Relaxed structures: Ti2Al

In Ti2Al, every Ti atom was replaced by Zr, Hf or Ta. Each began in the structure of Ti2Al, and the atoms and the lattice relaxed within its symmetry.

Ti2Al (P63/mmc), relaxed in LAK (VASP):
{"group": "P6_3/mmc", "cell": {"a": 4.578, "c": 5.586}, "sites": [["Al", "2d", "1/3", "2/3", 0.75], ["Ti", "2a", 0, 0, 0], ["Ti", "2c", "1/3", "2/3", 0.25]]}

Ti2Al (P63/mmc), relaxed in SCAN+rVV10 (VASP):
{"group": "P6_3/mmc", "cell": {"a": 4.54, "c": 5.491}, "sites": [["Al", "2d", "1/3", "2/3", 0.75], ["Ti", "2a", 0, 0, 0], ["Ti", "2c", "1/3", "2/3", 0.25]]}

Ti2Al (P63/mmc), relaxed in rev-vdW-DF2 (CP2K):
{"group": "P6_3/mmc", "cell": {"a": 4.55, "c": 5.495}, "sites": [["Al", "2d", "1/3", "2/3", 0.75], ["Ti", "2a", 0, 0, 0], ["Ti", "2c", "1/3", "2/3", 0.25]]}

Zr2Al (P63/mmc), relaxed in LAK (VASP):
{"group": "P6_3/mmc", "cell": {"a": 4.949, "c": 6.034}, "sites": [["Al", "2d", "1/3", "2/3", 0.75], ["Zr", "2a", 0, 0, 0], ["Zr", "2c", "1/3", "2/3", 0.25]]}

Zr2Al (P63/mmc), relaxed in SCAN+rVV10 (VASP):
{"group": "P6_3/mmc", "cell": {"a": 4.886, "c": 5.907}, "sites": [["Al", "2d", "1/3", "2/3", 0.75], ["Zr", "2a", 0, 0, 0], ["Zr", "2c", "1/3", "2/3", 0.25]]}

Zr2Al (P63/mmc), relaxed in rev-vdW-DF2 (CP2K):
{"group": "P6_3/mmc", "cell": {"a": 4.893, "c": 5.892}, "sites": [["Al", "2d", "1/3", "2/3", 0.75], ["Zr", "2a", 0, 0, 0], ["Zr", "2c", "1/3", "2/3", 0.25]]}

Hf2Al (P63/mmc), relaxed in LAK (VASP):
{"group": "P6_3/mmc", "cell": {"a": 4.855, "c": 5.973}, "sites": [["Al", "2d", "1/3", "2/3", 0.75], ["Hf", "2a", 0, 0, 0], ["Hf", "2c", "1/3", "2/3", 0.25]]}

Hf2Al (P63/mmc), relaxed in SCAN+rVV10 (VASP):
{"group": "P6_3/mmc", "cell": {"a": 4.782, "c": 5.806}, "sites": [["Al", "2d", "1/3", "2/3", 0.75], ["Hf", "2a", 0, 0, 0], ["Hf", "2c", "1/3", "2/3", 0.25]]}

Hf2Al (P63/mmc), relaxed in rev-vdW-DF2 (CP2K):
{"group": "P6_3/mmc", "cell": {"a": 4.833, "c": 5.863}, "sites": [["Al", "2d", "1/3", "2/3", 0.75], ["Hf", "2a", 0, 0, 0], ["Hf", "2c", "1/3", "2/3", 0.25]]}

Ta2Al (P63/mmc), relaxed in r2SCAN (our DFT code):
{"group": "P6_3/mmc", "cell": {"a": 4.639, "c": 5.469}, "sites": [["Al", "2d", "1/3", "2/3", 0.75], ["Ta", "2a", 0, 0, 0], ["Ta", "2c", "1/3", "2/3", 0.25]]}

Ta2Al (P63/mmc), relaxed in LDA (VASP):
{"group": "P6_3/mmc", "cell": {"a": 4.588, "c": 5.411}, "sites": [["Al", "2d", "1/3", "2/3", 0.75], ["Ta", "2a", 0, 0, 0], ["Ta", "2c", "1/3", "2/3", 0.25]]}

Ta2Al (P63/mmc), relaxed in LAK (VASP):
{"group": "P6_3/mmc", "cell": {"a": 4.688, "c": 5.531}, "sites": [["Al", "2d", "1/3", "2/3", 0.75], ["Ta", "2a", 0, 0, 0], ["Ta", "2c", "1/3", "2/3", 0.25]]}

Ta2Al (P63/mmc), relaxed in SCAN+rVV10 (VASP):
{"group": "P6_3/mmc", "cell": {"a": 4.606, "c": 5.425}, "sites": [["Al", "2d", "1/3", "2/3", 0.75], ["Ta", "2a", 0, 0, 0], ["Ta", "2c", "1/3", "2/3", 0.25]]}

Ta2Al (P63/mmc), relaxed in HSE06 (our DFT code):
{"group": "P6_3/mmc", "cell": {"a": 4.638, "c": 5.469}, "sites": [["Al", "2d", "1/3", "2/3", 0.75], ["Ta", "2a", 0, 0, 0], ["Ta", "2c", "1/3", "2/3", 0.25]]}

Ta2Al (P63/mmc), relaxed in rev-vdW-DF2 (CP2K):
{"group": "P6_3/mmc", "cell": {"a": 4.642, "c": 5.475}, "sites": [["Al", "2d", "1/3", "2/3", 0.75], ["Ta", "2a", 0, 0, 0], ["Ta", "2c", "1/3", "2/3", 0.25]]}

Zr2Al (P63/mmc), held on the lattice of Ti2Al, relaxed in r2SCAN (our DFT code):
{"group": "P6_3/mmc", "cell": {"a": 4.543, "c": 5.521}, "sites": [["Al", "2d", "1/3", "2/3", 0.75], ["Zr", "2a", 0, 0, 0], ["Zr", "2c", "1/3", "2/3", 0.25]]}

Zr2Al (P63/mmc), held on the lattice of Ti2Al, relaxed in PBEsol (our DFT code):
{"group": "P6_3/mmc", "cell": {"a": 4.517, "c": 5.463}, "sites": [["Al", "2d", "1/3", "2/3", 0.75], ["Zr", "2a", 0, 0, 0], ["Zr", "2c", "1/3", "2/3", 0.25]]}

Zr2Al (P63/mmc), held on the lattice of Ti2Al, relaxed in LDA (VASP):
{"group": "P6_3/mmc", "cell": {"a": 4.48, "c": 5.394}, "sites": [["Al", "2d", "1/3", "2/3", 0.75], ["Zr", "2a", 0, 0, 0], ["Zr", "2c", "1/3", "2/3", 0.25]]}

Zr2Al (P63/mmc), held on the lattice of Ti2Al, relaxed in LAK (VASP):
{"group": "P6_3/mmc", "cell": {"a": 4.578, "c": 5.586}, "sites": [["Al", "2d", "1/3", "2/3", 0.75], ["Zr", "2a", 0, 0, 0], ["Zr", "2c", "1/3", "2/3", 0.25]]}

Zr2Al (P63/mmc), held on the lattice of Ti2Al, relaxed in SCAN+rVV10 (VASP):
{"group": "P6_3/mmc", "cell": {"a": 4.54, "c": 5.488}, "sites": [["Al", "2d", "1/3", "2/3", 0.75], ["Zr", "2a", 0, 0, 0], ["Zr", "2c", "1/3", "2/3", 0.25]]}

Zr2Al (P63/mmc), held on the lattice of Ti2Al, relaxed in HSE06 (our DFT code):
{"group": "P6_3/mmc", "cell": {"a": 4.524, "c": 5.525}, "sites": [["Al", "2d", "1/3", "2/3", 0.75], ["Zr", "2a", 0, 0, 0], ["Zr", "2c", "1/3", "2/3", 0.25]]}

Zr2Al (P63/mmc), held on the lattice of Ti2Al, relaxed in rev-vdW-DF2 (CP2K):
{"group": "P6_3/mmc", "cell": {"a": 4.55, "c": 5.495}, "sites": [["Al", "2d", "1/3", "2/3", 0.75], ["Zr", "2a", 0, 0, 0], ["Zr", "2c", "1/3", "2/3", 0.25]]}
